Relaxed structures: Pnnm FeSe2(010) on Fddd RuGa2(111)

4 cells of FeSe2(010) on 3 of RuGa2(111), with [101] along [01-1]; the film is strained by +0.4% and −1.1% in the plane and +0.2% along its normal. The learned potential PET-MAD placed the film on the substrate, for up to three pairs of terminations. DFT then relaxed up to 6 Å on each side of the interface, with the rest of the substrate held and the rest of the film rigid, and the same atoms of each slab alone.

The interface (32 Fe, 72 Ga, 36 Ru and 64 Se atoms), relaxed in r2SCAN+rVV10:
204
Lattice="-3.5316 4.7906 0 -10.6012 -4.7906 0 0 0 60.48" pbc="T T F"
Ga -8.222 -1.679 7.939
Ga -7.043 3.112 7.939
Ga -2.332 3.112 7.939
Ga -10.278 0.529 8.532
Ga -5.567 0.529 8.532
Ga -0.856 0.529 8.532
Ru -10.583 -1.922 8.968
Ru -5.872 -1.922 8.968
Ru -4.692 2.869 8.968
Ru -12.929 -0.054 10.007
Ru -8.218 -0.054 10.007
Ru -3.507 -0.054 10.007
Ga -8.207 -2.642 10.252
Ga -7.028 2.149 10.252
Ga -2.317 2.149 10.252
Ga -10.585 -0.572 11.087
Ga -5.875 -0.572 11.087
Ga -4.695 4.219 11.087
Ga -10.548 -3.131 11.443
Ga -9.368 1.66 11.443
Ga -4.657 1.66 11.443
Ga -12.918 -1.174 12.36
Ga -8.207 -1.174 12.36
Ga -3.496 -1.174 12.36
Ru -11.751 1.074 12.7
Ru -7.04 1.074 12.7
Ru -2.329 1.074 12.7
Ru -10.588 -1.757 13.59
Ru -5.877 -1.757 13.59
Ru -4.698 3.034 13.59
Ga -10.607 -4.293 13.888
Ga -9.428 0.498 13.888
Ga -4.717 0.498 13.888
Ga -8.252 -2.332 14.811
Ga -7.072 2.459 14.811
Ga -2.361 2.459 14.811
Ga -11.749 -0.09 15.137
Ga -7.038 -0.09 15.137
Ga -2.327 -0.09 15.137
Ga -10.573 -2.92 16.061
Ga -9.393 1.87 16.061
Ga -4.683 1.871 16.061
Ru -9.412 -0.665 16.359
Ru -4.701 -0.665 16.359
Ru -3.522 4.125 16.359
Ru -8.236 -3.495 17.282
Ru -7.057 1.295 17.282
Ru -2.346 1.295 17.282
Ga -11.786 -1.241 17.581
Ga -7.075 -1.241 17.581
Ga -5.896 3.55 17.581
Ga -10.61 -4.071 18.504
Ga -9.431 0.72 18.504
Ga -4.72 0.72 18.504
Ga -9.397 -1.829 18.83
Ga -4.686 -1.829 18.83
Ga -3.506 2.962 18.83
Ga -11.752 0.132 19.753
Ga -7.041 0.132 19.753
Ga -2.33 0.132 19.753
Ru -11.771 -2.404 20.052
Ru -7.06 -2.404 20.052
Ru -5.881 2.386 20.052
Ru -9.415 -0.444 20.975
Ru -4.704 -0.444 20.975
Ru -3.525 4.347 20.975
Ga -9.434 -2.98 21.274
Ga -8.255 1.811 21.274
Ga -3.544 1.811 21.274
Ga -11.79 -1.019 22.197
Ga -7.079 -1.019 22.197
Ga -2.368 -1.019 22.197
Ga -10.576 1.223 22.523
Ga -5.865 1.223 22.523
Ga -1.154 1.223 22.523
Ga -9.4 -1.607 23.446
Ga -4.689 -1.607 23.446
Ga -3.51 3.183 23.446
Ru -9.419 -4.143 23.745
Ru -8.239 0.648 23.745
Ru -3.528 0.648 23.745
Ru -5.87 2.61 24.64
Ru -11.759 -2.172 24.663
Ru -7.062 -2.187 24.65
Ga -10.6 0.092 24.998
Ga -5.926 0.091 24.962
Ga -1.166 0.102 25.004
Ga -9.419 -2.784 25.91
Ga -8.252 1.989 25.886
Ga -3.52 2.046 25.858
Ga -3.539 -0.513 26.093
Ga -8.222 -0.551 26.229
Ga -12.903 -0.512 26.23
Ga -5.867 1.441 27.184
Ru -5.859 -1.09 27.314
Ga -10.529 1.445 27.267
Ga -1.139 1.48 27.287
Ru -10.555 -1.086 27.391
Ru -4.739 3.704 27.352
Ru -3.516 0.894 28.198
Ru -9.352 -3.912 28.428
Ru -8.216 0.786 28.414
Ga -3.657 -1.609 28.497
Ga -8.167 -1.641 28.746
Ga -2.588 3.224 28.668
Ga -5.71 -0.078 29.494
Ga -1.549 -0.17 29.554
Ga -10.578 -0.041 29.632
Se -10.501 -2.998 30.533
Se -7.128 1.894 30.618
Se -3.445 1.922 30.761
Se -7.109 -2.538 30.955
Fe -12.319 0.756 31.636
Fe -8.881 0.816 31.638
Fe -5.261 0.722 31.652
Fe -1.721 0.662 31.702
Se -10.579 -0.573 32.334
Se -7.092 -0.533 32.414
Se -3.519 -0.52 32.401
Se -3.472 4.174 32.367
Se -8.825 -3.005 33.711
Se -8.835 1.82 33.706
Se -5.299 1.825 33.712
Se -1.732 1.797 33.729
Fe -10.581 -1.638 34.458
Fe -7.067 -1.611 34.49
Fe -7.06 3.172 34.456
Fe -3.505 3.156 34.468
Se -12.346 -0.251 35.224
Se -8.831 -0.241 35.23
Se -5.296 -0.234 35.233
Se -1.745 -0.246 35.231
Se -10.59 -2.644 36.598
Se -7.056 -2.644 36.598
Se -7.055 2.147 36.598
Se -3.522 2.147 36.598
Fe -12.355 0.769 37.349
Fe -8.822 0.769 37.349
Fe -5.289 0.769 37.349
Fe -1.755 0.769 37.349
Se -10.589 -0.608 38.101
Se -7.055 -0.608 38.101
Se -3.522 -0.608 38.101
Se -3.521 4.182 38.101
Se -8.823 -3.004 39.475
Se -8.821 1.787 39.475
Se -5.288 1.787 39.475
Se -1.755 1.787 39.475
Fe -10.589 -1.626 40.227
Fe -7.056 -1.626 40.227
Fe -7.054 3.164 40.227
Fe -3.521 3.164 40.227
Se -12.355 -0.249 40.978
Se -8.822 -0.249 40.978
Se -5.289 -0.249 40.978
Se -1.756 -0.249 40.978
Se -10.59 -2.644 42.353
Se -7.056 -2.644 42.353
Se -7.055 2.147 42.353
Se -3.522 2.147 42.353
Fe -12.355 0.769 43.104
Fe -8.822 0.769 43.104
Fe -5.289 0.769 43.104
Fe -1.755 0.769 43.104
Se -10.589 -0.608 43.856
Se -7.055 -0.608 43.856
Se -3.522 -0.608 43.856
Se -3.521 4.182 43.856
Se -8.823 -3.004 45.23
Se -8.821 1.787 45.23
Se -5.288 1.787 45.23
Se -1.755 1.787 45.23
Fe -10.589 -1.626 45.982
Fe -7.056 -1.626 45.982
Fe -7.054 3.164 45.982
Fe -3.521 3.164 45.982
Se -12.355 -0.249 46.733
Se -8.822 -0.249 46.733
Se -5.289 -0.249 46.733
Se -1.756 -0.249 46.733
Se -10.592 -2.643 48.101
Se -7.059 -2.643 48.101
Se -7.057 2.148 48.101
Se -3.524 2.148 48.101
Fe -12.356 0.764 48.85
Fe -8.823 0.764 48.85
Fe -5.29 0.764 48.85
Fe -1.757 0.764 48.85
Se -10.591 -0.593 49.605
Se -7.057 -0.593 49.605
Se -3.524 -0.593 49.605
Se -3.523 4.198 49.605
Se -8.825 -3.002 51.037
Se -8.823 1.789 51.037
Se -5.29 1.789 51.037
Se -1.757 1.789 51.037
Fe -10.591 -1.532 51.611
Fe -7.058 -1.532 51.611
Fe -3.525 -1.532 51.611
Fe -3.523 3.259 51.611
Se -12.357 -0.262 52.522
Se -8.824 -0.262 52.522
Se -5.29 -0.262 52.522
Se -1.757 -0.262 52.522

The strained slab of Pnnm FeSe2(010) alone (32 Fe and 64 Se atoms), relaxed in r2SCAN+rVV10:
96
Lattice="-3.5316 4.7906 0 -10.6012 -4.7906 0 0 0 35.84" pbc="T T F"
Se -10.543 -2.681 7.069
Se -7.01 -2.681 7.069
Se -7.008 2.109 7.069
Se -3.475 2.109 7.069
Fe -8.777 -3.949 7.958
Fe -8.775 0.841 7.958
Fe -5.242 0.841 7.958
Fe -1.708 0.841 7.958
Se -10.542 -0.6 8.566
Se -7.008 -0.6 8.566
Se -3.475 -0.6 8.566
Se -3.474 4.191 8.566
Se -8.775 -2.992 9.986
Se -8.774 1.799 9.986
Se -5.24 1.799 9.986
Se -1.707 1.799 9.986
Fe -10.541 -1.631 10.725
Fe -7.008 -1.631 10.725
Fe -7.007 3.159 10.725
Fe -3.473 3.159 10.725
Se -12.308 -0.251 11.483
Se -8.775 -0.251 11.483
Se -5.241 -0.251 11.483
Se -1.708 -0.251 11.483
Se -10.542 -2.642 12.852
Se -7.009 -2.642 12.852
Se -7.007 2.148 12.852
Se -3.474 2.148 12.852
Fe -12.307 0.77 13.604
Fe -8.774 0.77 13.604
Fe -5.241 0.77 13.604
Fe -1.708 0.77 13.604
Se -10.541 -0.607 14.356
Se -7.008 -0.607 14.356
Se -3.474 -0.607 14.356
Se -3.473 4.184 14.356
Se -8.775 -3.002 15.73
Se -8.773 1.789 15.73
Se -5.24 1.789 15.73
Se -1.707 1.789 15.73
Fe -10.541 -1.625 16.482
Fe -7.008 -1.625 16.482
Fe -7.006 3.166 16.482
Fe -3.473 3.166 16.482
Se -12.308 -0.247 17.233
Se -8.774 -0.247 17.233
Se -5.241 -0.247 17.233
Se -1.708 -0.247 17.233
Se -10.542 -2.642 18.607
Se -7.009 -2.642 18.607
Se -7.007 2.148 18.607
Se -3.474 2.148 18.607
Fe -12.307 0.77 19.359
Fe -8.774 0.77 19.359
Fe -5.241 0.77 19.359
Fe -1.708 0.77 19.359
Se -10.541 -0.607 20.111
Se -7.008 -0.607 20.111
Se -3.474 -0.607 20.111
Se -3.473 4.184 20.111
Se -8.775 -3.002 21.485
Se -8.773 1.789 21.485
Se -5.24 1.789 21.485
Se -1.707 1.789 21.485
Fe -10.541 -1.625 22.236
Fe -7.008 -1.625 22.236
Fe -7.006 3.166 22.236
Fe -3.473 3.166 22.236
Se -12.308 -0.247 22.988
Se -8.774 -0.247 22.988
Se -5.241 -0.247 22.988
Se -1.708 -0.247 22.988
Se -10.544 -2.641 24.356
Se -7.011 -2.641 24.356
Se -7.009 2.149 24.356
Se -3.476 2.149 24.356
Fe -12.309 0.765 25.105
Fe -8.775 0.765 25.105
Fe -5.242 0.765 25.105
Fe -1.709 0.765 25.105
Se -10.543 -0.591 25.859
Se -7.01 -0.591 25.859
Se -3.476 -0.591 25.859
Se -3.475 4.199 25.859
Se -8.777 -3 27.292
Se -8.775 1.79 27.292
Se -5.242 1.79 27.292
Se -1.709 1.79 27.292
Fe -10.544 -1.53 27.865
Fe -7.01 -1.53 27.865
Fe -3.477 -1.53 27.865
Fe -3.476 3.26 27.865
Se -12.309 -0.26 28.777
Se -8.776 -0.26 28.777
Se -5.243 -0.26 28.777
Se -1.709 -0.26 28.777
